Relaxed point defects in Cs4GeTe4 (P-43n)

Each is one defect in a periodic cell, named by the atoms that it adds and removes. Nearby atoms may have rearranged, and its site needn't be the most stable one. Unless it was free, the lattice is the bulk crystal's, which may come from another functional.

One Te vacancy (Cs32Ge8Te31, charge +2), relaxed in r2SCAN+rVV10:
71
Lattice="15.1465 0 0 0 15.1465 0 0 0 15.1465" pbc="T T T"
Ge 3.789 7.575 0.001
Ge 11.36 7.579 0.02
Cs 5.318 1.996 1.317
Te 5.177 5.914 1.441
Cs 9.804 13.136 1.353
Te 1.471 1.507 1.513
Te 9.961 9.212 1.474
Te 13.639 13.675 1.486
Te 2.347 8.985 1.643
Te 12.778 6.129 1.669
Cs 1.322 5.298 1.883
Cs 13.788 9.863 2.006
Cs 12.79 2.257 2.104
Cs 8.907 5.568 2.241
Cs 6.228 9.594 2.234
Cs 2.264 12.849 2.204
Te 8.992 1.656 2.385
Te 6.1 13.517 2.404
Ge 7.561 0.004 3.794
Cs 2.132 1.148 5.207
Te 5.933 1.461 5.223
Cs 5.499 5.3 5.209
Te 9.213 13.724 5.213
Cs 9.799 9.876 5.314
Cs 13.102 13.736 5.266
Cs 12.726 6.345 5.501
Cs 2.342 9.07 5.496
Te 13.731 2.602 5.905
Te 13.73 9.888 5.942
Te 6.083 9.052 6.047
Te 9.069 6.066 6.108
Te 1.634 12.768 6.141
Cs 9.583 2.264 6.213
Cs 5.583 12.877 6.239
Ge 7.548 7.573 7.578
Ge 0.002 11.333 7.567
Ge 14.829 3.521 7.927
Te 1.774 2.544 8.837
Cs 5.664 2.246 8.927
Cs 9.56 12.857 8.915
Te 5.991 6.065 9.012
Te 13.519 12.776 8.987
Te 9.035 9.044 9.096
Te 13.683 5.302 9.202
Te 1.425 9.896 9.195
Cs 12.806 9.053 9.649
Cs 2.312 6.324 9.762
Cs 5.321 9.859 9.845
Te 9.207 1.452 9.921
Cs 9.707 5.317 9.906
Cs 2.052 13.738 9.854
Te 5.94 13.709 9.946
Cs 12.961 1.138 9.991
Ge 7.586 15.142 11.362
Te 6.147 1.649 12.759
Te 9.06 13.522 12.753
Cs 2.328 2.258 12.94
Cs 6.248 5.567 12.894
Cs 8.917 9.596 12.919
Cs 12.891 12.835 12.93
Cs 13.788 5.32 13.203
Cs 1.345 9.856 13.154
Te 2.364 6.122 13.512
Te 12.791 9.004 13.527
Te 13.677 1.515 13.623
Te 1.517 13.674 13.643
Te 9.964 5.926 13.723
Te 5.182 9.208 13.694
Cs 9.816 2.018 13.82
Cs 5.347 13.13 13.804
Ge 0.004 0.002 15.137

One Te vacancy (Cs32Ge8Te31, charge -2, atomic moments summing to 1.1 μB), loosely relaxed in r2SCAN+rVV10:
71
Lattice="15.1465 0 0 0 15.1465 0 0 0 15.1465" pbc="T T T"
Ge 11.343 7.603 0.011
Ge 0.246 0.242 0.247
Cs 5.323 1.928 1.345
Cs 9.83 13.172 1.388
Te 5.176 5.853 1.453
Te 9.909 9.226 1.459
Te 12.758 6.153 1.643
Te 13.69 13.716 1.568
Te 2.308 9.003 1.65
Cs 1.315 5.288 1.977
Cs 13.748 9.902 2.055
Cs 12.839 2.234 2.21
Cs 6.17 9.558 2.228
Cs 2.195 12.854 2.247
Te 9.026 1.701 2.284
Cs 8.917 5.549 2.28
Te 5.998 13.426 2.311
Ge 7.533 15.125 3.758
Te 5.806 1.492 5.185
Te 9.21 13.603 5.225
Cs 5.306 5.314 5.327
Cs 9.851 9.819 5.319
Cs 13.08 13.751 5.333
Cs 1.929 1.366 5.353
Cs 12.921 6.158 5.593
Cs 2.27 8.908 5.561
Te 1.526 5.226 5.78
Te 13.411 2.311 5.977
Te 13.697 9.912 5.986
Te 9.074 6.069 6.102
Te 6.1 9.085 6.06
Te 1.644 12.756 6.145
Cs 9.548 2.206 6.157
Cs 5.559 12.919 6.181
Ge 15.13 3.776 7.542
Ge 7.571 7.58 7.576
Ge 0.006 11.349 7.601
Cs 5.553 2.267 8.903
Cs 9.645 12.895 8.918
Te 1.74 2.3 9.077
Te 6.054 6.108 9.078
Te 9.06 9.085 9.079
Te 13.538 12.76 9.077
Te 1.462 9.914 9.218
Te 13.579 5.248 9.268
Cs 2.184 6.145 9.514
Cs 12.884 8.922 9.631
Cs 13.189 1.405 9.806
Cs 9.822 5.311 9.841
Cs 5.304 9.848 9.8
Te 9.225 1.455 9.918
Te 5.99 13.686 9.925
Cs 2.049 13.78 9.893
Ge 7.604 0.007 11.35
Te 6.147 1.64 12.765
Cs 2.242 2.193 12.838
Te 9.073 13.534 12.767
Cs 6.19 5.542 12.879
Cs 8.93 9.642 12.885
Cs 13.021 13.032 13.009
Cs 13.724 5.333 13.08
Cs 1.353 9.859 13.138
Te 2.332 6.059 13.481
Te 12.752 9.083 13.542
Te 5.205 9.186 13.636
Te 13.738 1.581 13.69
Te 9.901 5.992 13.705
Cs 5.335 13.095 13.74
Te 1.587 13.685 13.733
Cs 9.91 2.052 13.759
Ge 3.764 7.543 15.128

One Te vacancy (Cs32Ge8Te31, charge +1, atomic moments summing to 0.5 μB), relaxed in r2SCAN+rVV10:
71
Lattice="15.1465 0 0 0 15.1465 0 0 0 15.1465" pbc="T T T"
Ge 3.78 7.569 0
Ge 11.351 7.591 0.037
Cs 5.318 1.993 1.317
Te 5.175 5.911 1.441
Cs 9.823 13.139 1.351
Te 1.497 1.495 1.496
Te 9.94 9.227 1.48
Te 13.647 13.664 1.48
Te 2.336 8.981 1.641
Te 12.753 6.145 1.702
Cs 1.298 5.279 1.868
Cs 13.781 9.871 2.023
Cs 12.832 2.254 2.185
Cs 6.22 9.597 2.238
Cs 2.265 12.862 2.222
Cs 8.911 5.564 2.269
Te 8.998 1.65 2.371
Te 6.112 13.511 2.394
Ge 7.567 0.007 3.791
Te 5.929 1.453 5.214
Cs 5.482 5.29 5.228
Te 9.211 13.716 5.21
Cs 2.037 1.212 5.286
Cs 9.832 9.862 5.328
Cs 13.119 13.782 5.287
Cs 2.334 9.037 5.511
Cs 12.781 6.238 5.618
Te 13.731 9.883 5.941
Te 13.62 2.483 5.991
Te 6.094 9.07 6.045
Te 9.071 6.074 6.112
Te 1.641 12.75 6.123
Cs 9.622 2.258 6.219
Cs 5.578 12.889 6.243
Ge 15.082 3.864 7.641
Ge 7.54 7.573 7.584
Ge -0.001 11.333 7.571
Cs 5.616 2.241 8.936
Te 1.723 2.467 8.909
Cs 9.591 12.869 8.924
Te 5.964 6.078 9.012
Te 13.515 12.76 8.999
Te 9.023 9.056 9.095
Te 1.441 9.904 9.194
Te 13.585 5.178 9.304
Cs 12.84 8.945 9.64
Cs 2.192 6.233 9.713
Cs 13.138 1.318 9.8
Cs 5.298 9.851 9.843
Cs 2.038 13.789 9.834
Te 9.242 1.43 9.934
Cs 9.723 5.305 9.906
Te 5.948 13.697 9.95
Ge 7.595 15.142 11.359
Te 6.161 1.648 12.767
Te 9.038 13.511 12.776
Cs 2.306 2.246 12.866
Cs 6.231 5.559 12.874
Cs 8.918 9.605 12.919
Cs 12.887 12.878 12.881
Cs 1.334 9.85 13.139
Cs 13.758 5.317 13.192
Te 2.362 6.123 13.502
Te 12.776 9.024 13.545
Te 13.681 1.507 13.605
Te 1.517 13.663 13.647
Te 9.938 5.941 13.748
Te 5.184 9.209 13.708
Cs 9.854 2.017 13.797
Cs 5.338 13.136 13.8
Ge 0.002 0.007 15.13

One Te vacancy (Cs32Ge8Te31, charge -1, atomic moments summing to 0.5 μB), relaxed in r2SCAN+rVV10:
71
Lattice="15.1465 0 0 0 15.1465 0 0 0 15.1465" pbc="T T T"
Ge 11.337 7.613 0.015
Ge 0.281 0.281 0.291
Cs 5.224 1.954 1.28
Cs 9.904 13.143 1.346
Te 5.159 5.866 1.43
Te 9.895 9.225 1.472
Te 2.323 8.94 1.633
Te 13.726 13.74 1.593
Te 12.746 6.163 1.652
Cs 1.276 5.252 1.969
Cs 13.757 9.9 2.054
Cs 12.748 2.234 2.223
Te 8.897 1.64 2.289
Cs 8.904 5.564 2.275
Cs 6.18 9.566 2.256
Cs 2.198 12.77 2.263
Te 6.071 13.498 2.319
Ge 7.506 15.14 3.737
Te 5.851 1.439 5.12
Te 9.132 13.701 5.159
Cs 5.299 5.322 5.308
Cs 9.863 9.825 5.319
Cs 1.901 1.345 5.361
Cs 13.07 13.757 5.351
Cs 12.949 6.163 5.598
Cs 2.254 8.886 5.557
Te 1.538 5.199 5.744
Te 13.389 2.298 5.976
Te 13.702 9.925 5.974
Te 9.077 6.084 6.086
Te 6.097 9.094 6.061
Cs 9.58 2.257 6.186
Te 1.634 12.77 6.15
Cs 5.512 12.896 6.228
Ge 15.134 3.766 7.525
Ge 7.57 7.581 7.575
Ge 0.007 11.347 7.607
Cs 5.568 2.256 8.899
Cs 9.655 12.9 8.909
Te 1.764 2.279 9.025
Te 6.049 6.1 9.066
Te 9.05 9.092 9.077
Te 13.54 12.755 9.087
Te 1.466 9.905 9.214
Te 13.6 5.234 9.28
Cs 2.174 6.13 9.5
Cs 12.884 8.91 9.641
Cs 13.22 1.408 9.82
Cs 9.839 5.318 9.849
Cs 5.287 9.83 9.829
Te 9.236 1.452 9.925
Te 5.999 13.685 9.932
Cs 2.05 13.768 9.922
Ge 7.62 0 11.354
Cs 2.246 2.211 12.743
Te 6.17 1.626 12.782
Te 9.094 13.526 12.764
Cs 6.206 5.528 12.861
Cs 8.911 9.63 12.89
Cs 13.076 13.076 13.041
Cs 13.731 5.36 13.079
Cs 1.334 9.889 13.132
Te 2.338 6.086 13.483
Te 12.736 9.107 13.554
Te 13.772 1.604 13.733
Cs 9.938 2.046 13.74
Te 9.897 5.985 13.723
Te 5.182 9.161 13.707
Cs 5.352 13.072 13.731
Te 1.628 13.729 13.784
Ge 3.748 7.518 15.132

One Cs vacancy (Cs31Ge8Te32, charge -1), relaxed in r2SCAN+rVV10:
71
Lattice="15.1465 0 0 0 15.1465 0 0 0 15.1465" pbc="T T T"
Ge 0.004 -0.001 0.002
Ge 11.339 7.552 0.053
Cs 9.859 13.089 1.311
Cs 5.333 2.051 1.408
Te 5.154 5.944 1.364
Te 1.498 1.494 1.501
Te 9.925 9.188 1.493
Te 13.669 13.632 1.497
Te 2.335 9.042 1.582
Te 12.763 6.11 1.684
Cs 13.797 9.819 2.022
Cs 1.408 5.328 2.052
Te 9.044 1.581 2.334
Cs 12.882 2.26 2.298
Cs 6.186 9.502 2.295
Cs 2.299 12.877 2.263
Te 6.182 13.432 2.319
Cs 8.771 5.551 2.414
Ge 7.593 15.086 3.76
Te 5.943 1.363 5.149
Te 9.266 13.668 5.167
Cs 2.054 1.404 5.332
Cs 13.169 13.766 5.308
Cs 9.904 9.826 5.358
Cs 2.42 8.768 5.549
Cs 12.874 6.206 5.589
Te 1.367 5.152 5.945
Te 13.802 9.899 5.908
Te 6.173 9.14 6.098
Te 1.688 12.761 6.11
Cs 9.504 2.296 6.186
Te 13.432 2.315 6.18
Te 9.14 6.097 6.172
Cs 5.595 12.873 6.209
Ge 15.088 3.757 7.587
Ge 7.598 7.597 7.594
Ge 0.059 11.334 7.552
Cs 5.553 2.415 8.77
Cs 9.574 12.908 8.906
Te 1.586 2.337 9.045
Te 13.535 12.734 9.003
Te 6.102 6.173 9.138
Te 9.121 9.112 9.113
Te 1.499 9.921 9.189
Te 13.672 5.166 9.26
Cs 2.297 6.184 9.502
Cs 12.911 8.903 9.573
Cs 5.363 9.9 9.827
Cs 2.024 13.796 9.823
Cs 13.093 1.309 9.858
Te 9.192 1.493 9.923
Cs 9.829 5.36 9.9
Te 5.91 13.797 9.903
Ge 7.554 0.055 11.337
Te 9.005 13.533 12.739
Te 6.11 1.685 12.762
Cs 2.261 2.297 12.881
Cs 6.206 5.59 12.873
Cs 8.905 9.57 12.906
Cs 12.875 12.871 12.875
Cs 1.31 9.859 13.088
Cs 13.767 5.305 13.164
Te 2.318 6.178 13.431
Te 12.74 9.002 13.529
Te 1.497 13.666 13.632
Te 13.634 1.494 13.671
Te 5.167 9.262 13.672
Cs 9.821 2.022 13.797
Te 9.902 5.908 13.797
Cs 5.308 13.166 13.769
Ge 3.758 7.588 15.087

One Ge vacancy (Cs32Ge7Te32, charge -4), loosely relaxed in r2SCAN+rVV10:
71
Lattice="15.1465 0 0 0 15.1465 0 0 0 15.1465" pbc="T T T"
Ge 11.325 7.602 0.129
Te 5.288 5.972 1.28
Cs 5.15 2.036 1.365
Cs 9.804 13.127 1.39
Te 13.584 13.576 1.399
Te 2.416 9.1 1.479
Te 9.885 9.263 1.536
Te 1.387 1.449 1.612
Cs 1.331 5.339 1.804
Te 12.7 6.203 1.825
Cs 13.846 9.805 2.136
Cs 12.756 2.247 2.172
Cs 6.183 9.592 2.233
Te 8.854 1.603 2.286
Te 6.034 13.456 2.31
Cs 8.94 5.537 2.422
Cs 2.188 12.941 2.367
Ge 7.443 15.118 3.75
Te 5.746 1.37 5.125
Cs 5.398 5.324 5.183
Te 9.051 13.62 5.159
Cs 13.033 13.734 5.252
Te 1.804 5.42 5.365
Cs 9.94 9.779 5.382
Cs 2.317 8.985 5.458
Cs 1.516 1.757 5.719
Te 12.937 2.152 5.764
Te 6.165 9.14 6.014
Te 13.705 9.875 5.994
Cs 13.293 5.816 6.053
Te 1.582 12.84 6.131
Cs 9.372 2.233 6.244
Te 9.188 6.129 6.183
Cs 5.434 12.914 6.271
Ge 7.571 7.594 7.574
Ge -0.001 11.36 7.571
Cs 5.769 2.23 8.901
Cs 9.71 12.914 8.873
Te 5.962 6.12 8.962
Te 13.561 12.837 9.01
Cs 1.851 5.814 9.094
Te 8.974 9.144 9.134
Te 1.439 9.878 9.153
Cs 13.624 1.753 9.421
Te 2.204 2.151 9.377
Cs 12.828 8.982 9.683
Te 13.342 5.416 9.782
Cs 5.203 9.776 9.763
Cs 2.109 13.732 9.889
Te 9.394 1.371 10.02
Cs 9.747 5.325 9.96
Te 6.09 13.619 9.987
Ge 7.7 15.116 11.395
Cs 6.205 5.536 12.722
Cs 12.954 12.942 12.773
Te 9.11 13.458 12.836
Te 6.284 1.599 12.856
Cs 8.964 9.593 12.912
Cs 2.384 2.25 12.969
Cs 1.301 9.806 13.008
Cs 13.815 5.341 13.343
Te 2.445 6.205 13.319
Te 13.753 1.45 13.533
Te 5.263 9.262 13.608
Te 12.732 9.098 13.664
Te 1.558 13.58 13.738
Cs 9.99 2.038 13.78
Cs 5.338 13.126 13.756
Te 9.86 5.972 13.863
Ge 3.822 7.602 15.015
Ge 15.144 15.126 15.144

One Ge vacancy (Cs32Ge7Te32, charge -3, atomic moments summing to 0.5 μB), relaxed in r2SCAN+rVV10:
71
Lattice="15.1465 0 0 0 15.1465 0 0 0 15.1465" pbc="T T T"
Ge 11.33 7.603 0.117
Te 5.26 5.957 1.295
Cs 5.175 2.022 1.355
Cs 9.802 13.128 1.381
Te 13.586 13.61 1.415
Te 2.401 9.073 1.508
Te 9.896 9.262 1.528
Te 1.399 1.468 1.598
Cs 1.333 5.334 1.833
Te 12.707 6.204 1.813
Cs 13.834 9.828 2.116
Cs 12.769 2.269 2.193
Cs 6.191 9.59 2.23
Te 8.869 1.616 2.314
Cs 2.198 12.935 2.342
Te 6.043 13.458 2.323
Cs 8.932 5.55 2.396
Ge 7.453 15.118 3.757
Te 5.754 1.368 5.134
Cs 5.376 5.303 5.195
Te 9.081 13.647 5.174
Cs 13.043 13.775 5.268
Te 1.76 5.349 5.442
Cs 9.915 9.784 5.372
Cs 2.3 8.945 5.47
Cs 1.599 1.645 5.645
Te 13.016 2.223 5.809
Cs 13.209 5.927 5.975
Te 6.152 9.111 6.014
Te 13.696 9.9 5.982
Te 1.59 12.819 6.123
Cs 9.406 2.237 6.241
Te 9.174 6.106 6.174
Cs 5.454 12.892 6.261
Ge 7.572 7.579 7.572
Ge -0.001 11.359 7.572
Cs 5.735 2.235 8.904
Cs 9.689 12.892 8.885
Te 5.971 6.104 8.97
Te 13.554 12.819 9.019
Te 8.989 9.111 9.131
Cs 1.931 5.922 9.173
Te 1.447 9.898 9.162
Te 2.128 2.22 9.322
Cs 13.547 1.646 9.504
Te 13.383 5.348 9.702
Cs 12.842 8.941 9.674
Cs 5.226 9.781 9.773
Cs 9.769 5.304 9.95
Cs 2.101 13.773 9.873
Te 9.387 1.368 10.011
Te 6.063 13.645 9.973
Ge 7.69 15.117 11.388
Cs 6.212 5.549 12.748
Te 6.273 1.616 12.83
Cs 12.945 12.936 12.799
Te 9.1 13.459 12.825
Cs 8.954 9.593 12.915
Cs 2.374 2.27 12.955
Cs 1.311 9.828 13.028
Cs 13.812 5.336 13.307
Te 2.437 6.206 13.329
Te 13.745 1.468 13.543
Te 12.746 9.072 13.635
Te 5.25 9.261 13.617
Te 1.558 13.609 13.725
Cs 9.966 2.024 13.787
Te 9.885 5.959 13.849
Cs 5.34 13.128 13.763
Ge 3.815 7.602 15.027
Ge -0.001 15.141 15.143

One interstitial Te atom (Cs32Ge8Te33, charge -2), relaxed in r2SCAN+rVV10:
73
Lattice="15.1465 0 0 0 15.1465 0 0 0 15.1465" pbc="T T T"
Ge 0.079 0.072 0.086
Ge 11.228 7.599 0.089
Cs 5.48 1.793 1.054
Cs 9.967 13.125 1.275
Te 4.878 5.92 1.414
Te 2.28 9.162 1.539
Te 9.801 9.219 1.508
Te 13.772 13.585 1.539
Te 1.6 1.569 1.62
Cs 1.15 5.439 1.808
Te 12.556 6.122 1.767
Cs 13.728 9.828 2.105
Cs 6.106 9.528 2.225
Cs 2.43 12.989 2.235
Te 9.15 1.552 2.272
Cs 8.691 5.46 2.323
Te 6.332 13.352 2.255
Cs 12.97 2.213 2.424
Te 3.588 3.487 3.628
Ge 7.697 15.055 3.806
Te 5.716 1.568 4.748
Te 9.509 13.519 5.132
Cs 9.95 9.779 5.328
Cs 13.279 13.711 5.366
Cs 1.717 1.065 5.501
Cs 5.532 5.572 5.484
Cs 2.333 8.644 5.479
Cs 12.974 6.068 5.688
Te 1.499 4.763 5.847
Te 13.764 9.787 6.004
Cs 5.707 13 6.044
Cs 9.457 2.191 6.056
Te 6.211 9.209 6.123
Te 1.797 12.482 6.13
Te 9.181 6.113 6.205
Te 13.3 2.28 6.356
Ge 0.096 11.195 7.612
Ge 15.017 3.777 7.728
Ge 7.651 7.656 7.652
Cs 5.428 2.331 8.632
Cs 9.702 12.918 8.842
Te 13.643 12.673 9.065
Te 1.509 2.275 9.188
Te 6.098 6.2 9.161
Te 9.133 9.132 9.159
Te 1.507 9.764 9.238
Te 13.529 5.162 9.483
Cs 2.199 6.063 9.486
Cs 12.912 8.866 9.702
Te 9.208 1.501 9.76
Cs 5.32 9.934 9.786
Cs 2.101 13.733 9.827
Te 5.993 13.742 9.774
Cs 9.774 5.312 9.932
Cs 13.085 1.267 9.99
Ge 7.591 0.08 11.186
Te 6.102 1.764 12.488
Te 9.049 13.629 12.661
Cs 6.102 5.671 12.935
Cs 8.881 9.698 12.934
Cs 2.217 2.4 12.991
Cs 12.95 12.959 12.96
Cs 1.257 9.986 13.105
Cs 13.715 5.352 13.269
Te 2.276 6.343 13.336
Te 12.69 9.061 13.631
Te 5.158 9.432 13.58
Te 1.536 13.759 13.596
Cs 9.815 2.09 13.729
Cs 5.36 13.263 13.709
Te 13.591 1.537 13.779
Te 9.816 5.997 13.751
Ge 3.746 7.724 15.034

One interstitial Te atom (Cs32Ge8Te33, charge -1, atomic moments summing to 0.6 μB), loosely relaxed in r2SCAN+rVV10:
73
Lattice="15.1465 0 0 0 15.1465 0 0 0 15.1465" pbc="T T T"
Ge 0.026 0.005 0.108
Ge 11.419 7.61 0.066
Cs 5.28 2.097 1.242
Cs 9.912 13.181 1.199
Te 5.381 6.027 1.27
Te 10.014 9.245 1.521
Te 2.475 9.018 1.63
Te 13.708 13.579 1.578
Te 1.493 1.445 1.677
Te 12.825 6.144 1.704
Cs 1.495 5.286 1.904
Cs 13.91 9.806 2.098
Te 9.084 1.664 2.183
Cs 6.295 9.668 2.2
Te 6.212 13.515 2.161
Cs 9.013 5.558 2.282
Cs 2.376 12.885 2.28
Cs 12.917 2.252 2.411
Ge 7.637 0.016 3.602
Te 3.36 3.244 4.624
Te 5.928 1.482 4.972
Te 9.277 13.706 5.046
Cs 5.709 5.754 5.081
Cs 9.951 9.909 5.342
Cs 13.088 13.602 5.351
Cs 1.156 0.75 5.578
Cs 12.944 6.047 5.642
Cs 2.387 8.682 5.596
Te 1.441 5.023 5.763
Te 13.738 9.733 5.999
Cs 5.59 13.042 6.05
Cs 9.38 2.339 6.083
Te 6.234 9.333 6.073
Te 9.245 6.25 6.155
Te 1.777 12.374 6.154
Te 13.042 2.255 6.333
Ge 7.629 7.726 7.576
Ge 0.036 11.141 7.629
Ge 14.903 3.67 7.7
Cs 5.312 2.349 8.635
Cs 9.589 12.978 8.8
Te 6.013 6.198 8.916
Te 13.573 12.677 9.005
Te 1.454 2.187 9.143
Te 9.044 9.17 9.176
Te 1.409 9.726 9.312
Te 13.519 5.186 9.455
Cs 2.178 5.994 9.528
Cs 12.825 8.865 9.688
Te 9.094 1.557 9.76
Cs 5.265 9.928 9.769
Te 5.916 13.769 9.79
Cs 9.76 5.355 9.857
Cs 2.03 13.667 9.863
Cs 12.982 1.259 10.002
Ge 7.52 0.103 11.204
Te 6.065 1.737 12.611
Te 9.039 13.633 12.606
Cs 6.295 5.664 12.731
Cs 12.937 12.92 12.93
Cs 2.202 2.274 12.957
Cs 8.983 9.693 12.956
Cs 13.848 5.326 13.229
Cs 1.373 9.873 13.172
Te 2.463 6.188 13.424
Cs 9.811 2.121 13.638
Te 12.839 9.073 13.598
Te 5.228 9.337 13.614
Te 9.987 6.015 13.732
Cs 5.332 13.23 13.653
Te 1.501 13.673 13.68
Te 13.609 1.498 13.799
Ge 3.885 7.64 15.065

One interstitial Cs atom (Cs33Ge8Te32, charge +1), relaxed in r2SCAN+rVV10:
73
Lattice="15.1465 0 0 0 15.1465 0 0 0 15.1465" pbc="T T T"
Ge 3.748 7.633 0.002
Ge 0.001 15.124 -0.001
Cs 9.819 13.114 1.345
Te 9.988 9.286 1.427
Te 13.583 13.655 1.439
Cs 5.018 1.693 1.536
Te 5.166 5.991 1.462
Te 1.35 1.506 1.588
Te 12.801 6.161 1.624
Te 2.351 9.04 1.66
Cs 1.342 5.326 2.037
Cs 13.816 9.867 2.029
Cs 12.851 2.278 2.246
Cs 6.228 9.603 2.248
Cs 2.206 12.852 2.303
Te 9.04 1.577 2.405
Te 6.143 13.429 2.41
Cs 9.117 5.87 2.56
Ge 7.574 15.087 3.825
Te 5.944 1.409 5.221
Te 9.231 13.678 5.222
Cs 5.327 5.296 5.275
Cs 13.148 13.808 5.293
Cs 2.005 1.336 5.372
Cs 9.876 9.863 5.365
Cs 12.944 6.24 5.571
Cs 2.281 8.914 5.575
Te 1.47 5.192 5.943
Te 13.718 9.947 5.924
Te 6.131 9.062 6.009
Te 13.514 2.386 6.105
Te 1.648 12.774 6.145
Cs 9.612 2.247 6.23
Te 9.156 6.064 6.213
Cs 5.543 12.851 6.237
Ge 0.001 3.788 7.573
Ge 7.574 7.594 7.571
Ge 0 11.36 7.573
Cs 5.537 2.247 8.908
Te 5.99 6.067 8.928
Cs 9.604 12.848 8.904
Te 1.633 2.386 9.041
Te 13.499 12.773 9.002
Te 9.014 9.06 9.139
Te 13.681 5.191 9.207
Te 1.43 9.949 9.221
Cs 2.204 6.241 9.576
Cs 12.868 8.913 9.571
Cs 13.144 1.334 9.774
Cs 5.273 9.865 9.78
Te 9.204 1.404 9.917
Cs 9.821 5.292 9.866
Te 5.916 13.679 9.92
Cs 1.998 13.808 9.854
Ge 7.574 15.088 11.316
Cs 6.033 5.879 12.585
Te 6.111 1.583 12.733
Te 9.007 13.428 12.729
Cs 12.943 12.851 12.843
Cs 2.299 2.282 12.898
Cs 8.924 9.602 12.897
Cs 13.808 5.323 13.108
Cs 1.336 9.872 13.117
Te 2.348 6.165 13.522
Te 12.804 9.04 13.491
Te 13.791 1.505 13.562
Cs 10.133 1.697 13.601
Te 9.984 5.988 13.681
Te 5.162 9.292 13.717
Te 1.568 13.657 13.708
Cs 5.33 13.117 13.795
Cs 7.574 3.783 15.144
Ge 11.403 7.629 15.144

One interstitial Ge atom (Cs32Ge9Te32, charge +4), relaxed in r2SCAN+rVV10:
73
Lattice="15.1465 0 0 0 15.1465 0 0 0 15.1465" pbc="T T T"
Ge -0.001 0.476 0.003
Ge 3.686 7.516 0.039
Te 5.175 5.843 1.248
Cs 5.259 1.768 1.337
Te 13.395 5.876 1.268
Cs 9.815 12.825 1.406
Te 13.586 14.157 1.358
Te 1.204 2.398 1.47
Te 2.689 9.336 1.538
Cs 14.052 10.119 2.065
Te 8.927 1.355 2.239
Te 10.653 8.385 2.214
Cs 6.593 9.382 2.289
Te 6.097 13.245 2.33
Cs 8.723 5.16 2.411
Cs 2.312 13.09 2.415
Cs 12.488 2.36 2.537
Cs 1.724 5.943 2.742
Ge 7.52 14.929 3.74
Te 5.889 1.278 5.109
Te 9.197 13.561 5.163
Cs 5.364 5.144 5.388
Cs 12.902 6.294 5.381
Cs 13.078 13.853 5.372
Cs 2.06 1.451 5.458
Cs 9.872 9.811 5.621
Cs 2.325 9.053 5.691
Te 13.727 10.024 5.888
Te 13.58 2.419 6.05
Te 6.131 8.924 5.978
Te 9.121 5.979 6.098
Te 1.631 12.857 6.133
Te 1.582 5.318 6.2
Cs 5.56 12.762 6.236
Cs 9.544 2.097 6.258
Ge 15.133 3.842 7.576
Ge 7.559 7.433 7.573
Ge 15.139 11.433 7.573
Cs 5.587 2.085 8.897
Cs 9.58 12.765 8.917
Te 13.54 5.313 8.956
Te 5.999 5.97 9.042
Te 13.505 12.859 9.016
Te 1.546 2.42 9.098
Te 8.984 8.92 9.173
Te 1.393 10.013 9.258
Cs 12.801 9.057 9.458
Cs 5.248 9.807 9.523
Cs 13.064 1.447 9.694
Cs 9.756 5.151 9.755
Cs 2.223 6.285 9.78
Cs 2.06 13.847 9.774
Te 9.235 1.282 10.038
Te 5.939 13.553 9.994
Ge 7.615 14.927 11.414
Cs 13.416 5.952 12.41
Cs 2.654 2.362 12.602
Cs 6.411 5.158 12.733
Cs 12.833 13.092 12.734
Te 9.049 13.249 12.822
Te 6.211 1.362 12.908
Cs 8.541 9.398 12.853
Te 4.495 8.4 12.962
Cs 1.091 10.111 13.085
Te 12.443 9.348 13.628
Te 13.939 2.398 13.679
Cs 5.332 12.82 13.748
Cs 9.877 1.772 13.814
Te 1.559 14.16 13.793
Te 1.75 5.883 13.873
Te 9.962 5.853 13.907
Ge 0.002 4.292 15.144
Ge 11.455 7.519 15.122

One interstitial Ge atom (Cs32Ge9Te32, charge +2), relaxed in r2SCAN+rVV10:
73
Lattice="15.1465 0 0 0 15.1465 0 0 0 15.1465" pbc="T T T"
Ge 0.04 7.44 0.013
Ge 11.499 7.562 0.026
Ge 0.009 15.133 0.008
Cs 9.84 13.189 1.343
Cs 5.316 1.95 1.355
Te 10.074 9.207 1.384
Te 1.508 1.453 1.516
Te 5.095 5.955 1.455
Te 2.013 8.908 1.479
Te 13.657 13.665 1.512
Te 13.019 6.18 1.647
Cs 12.873 2.204 2.289
Cs 1.488 5.039 2.288
Cs 8.894 5.54 2.256
Cs 6.341 9.593 2.305
Cs 13.648 10.087 2.323
Cs 2.285 12.905 2.265
Te 9.006 1.652 2.366
Te 6.144 13.478 2.38
Ge 7.58 15.139 3.793
Te 5.936 1.435 5.194
Te 9.23 13.699 5.187
Cs 2.041 1.32 5.377
Cs 5.331 5.267 5.399
Cs 9.843 9.865 5.372
Cs 13.123 13.816 5.374
Cs 2.264 8.912 5.544
Cs 12.897 6.216 5.607
Te 1.488 5.213 6.014
Te 9.074 6.088 6.044
Te 13.674 9.901 6.039
Te 13.54 2.385 6.117
Te 6.083 9.059 6.079
Te 1.619 12.745 6.076
Cs 9.596 2.248 6.232
Cs 5.563 12.891 6.248
Ge 0.013 3.774 7.597
Ge 7.593 7.569 7.577
Ge 0.018 11.361 7.58
Cs 5.565 2.246 8.922
Cs 9.607 12.895 8.911
Te 1.635 2.388 9.073
Te 6.11 6.082 9.104
Te 9.112 9.049 9.078
Te 1.526 9.918 9.122
Te 13.554 12.747 9.073
Te 13.693 5.219 9.179
Cs 2.289 6.229 9.568
Cs 12.933 8.909 9.632
Cs 13.122 1.308 9.806
Cs 9.858 5.267 9.755
Cs 5.357 9.859 9.787
Cs 2.05 13.821 9.783
Te 9.224 1.443 9.958
Te 5.943 13.694 9.975
Ge 7.589 15.144 11.365
Te 6.146 1.648 12.786
Cs 1.575 10.11 12.844
Te 9.035 13.491 12.779
Cs 2.285 2.222 12.894
Cs 13.713 5.023 12.905
Cs 6.321 5.533 12.888
Cs 8.867 9.611 12.855
Cs 12.9 12.886 12.892
Te 2.175 6.201 13.522
Te 13.632 1.437 13.658
Te 10.108 5.992 13.693
Te 13.222 8.91 13.681
Te 1.533 13.685 13.651
Cs 9.838 1.977 13.798
Te 5.148 9.202 13.769
Cs 5.345 13.18 13.815
Ge 3.732 7.555 15.135
